Relaxed structures: GaAs0.5625Sb0.4375/In0.125Al0.8125Ga0.0625As on GaAs(001)

Each layer is strained to the substrate's lattice, and an alloy is one quasirandom cell.

A superlattice of the two layers (Al19As39Ga25In4Sb9), relaxed in r2SCAN:
96
Lattice="7.9917 0 0 0 7.9917 0 0 0 35.4193" pbc="T T T"
Ga 0.087 0.046 0.743
Ga 3.899 0.019 0.785
Ga 0.011 3.95 0.845
Ga 3.989 3.976 0.917
As 1.976 0.041 2.269
Sb 6.008 0.005 2.288
As 1.975 3.958 2.299
As 6.021 3.963 2.316
Ga 1.938 5.998 3.639
Ga 1.989 1.996 3.75
Ga 6.094 5.897 3.791
Ga 5.996 2.064 3.861
As 0.04 2.008 5.226
As 3.948 2.013 5.229
As 0.072 5.979 5.209
Sb 3.961 5.982 5.26
Ga 0.074 7.989 6.631
Ga 0.092 3.995 6.652
Ga 3.904 0.115 6.752
Ga 3.888 3.883 6.773
As 1.95 0.035 8.206
Sb 6.025 0.043 8.235
As 1.951 3.956 8.215
Sb 6.023 3.957 8.241
Ga 1.986 5.983 9.579
Ga 1.907 2.007 9.698
Ga 5.985 6.001 9.794
Ga 6.12 1.995 9.919
As 0.083 2.023 11.332
Sb 3.951 2 11.32
Sb 0.055 5.983 11.314
Sb 3.923 5.982 11.311
Ga 0.109 0.105 12.809
Ga 0.028 3.906 12.89
Ga 3.871 7.985 12.927
Ga 3.983 3.992 12.963
As 6.014 3.949 14.339
As 1.95 0.026 14.399
Sb 6.024 0.021 14.359
As 1.988 3.971 14.36
Ga 2.007 2.02 15.835
Ga 6.095 5.878 15.819
Ga 1.921 5.974 15.761
Ga 5.97 2.086 15.927
As 3.953 2.022 17.344
As 0.029 2.111 17.255
As 0.029 5.872 17.285
Sb 3.99 5.985 17.335
In 0.02 0.013 18.77
Al 0.045 3.971 18.811
Al 3.972 0.114 18.865
Al 3.954 3.898 18.896
As 6.018 3.878 20.206
As 5.921 0.119 20.294
As 1.976 3.981 20.344
As 2.068 0.014 20.389
In 5.98 5.973 21.748
Al 1.99 2.005 21.807
Al 6.004 2.019 21.789
Al 2.009 5.987 21.777
As 4.002 2.01 23.218
As 7.987 1.999 23.237
As 0.088 5.996 23.281
As 3.904 5.99 23.297
Al 0.01 0.008 24.681
Al 3.985 0.018 24.67
Al 0.012 3.991 24.679
Al 3.984 3.984 24.666
As 2.001 0.01 26.112
As 5.989 0.003 26.093
As 2.012 3.989 26.096
As 5.98 3.995 26.077
Al 2.013 2.01 27.517
Al 5.973 2.008 27.519
Al 2.016 5.984 27.518
Ga 5.977 5.986 27.519
As 0.006 2.088 28.88
As 0.004 5.909 28.905
As 3.982 1.992 28.967
As 3.992 6.001 28.985
In 0.025 0.014 30.433
Al 3.977 0.011 30.42
Al 0.008 3.983 30.398
Al 3.989 3.987 30.394
As 5.992 3.906 31.791
As 2.002 4.001 31.842
As 5.891 0.095 31.899
As 2.107 7.984 31.995
Al 2.028 2.046 33.331
Al 5.966 2.028 33.352
Al 2.015 5.943 33.351
In 5.978 5.969 33.376
As 0.012 2.029 34.725
As 3.986 2.046 34.809
As 3.887 5.947 34.902
As 0.108 5.966 34.863
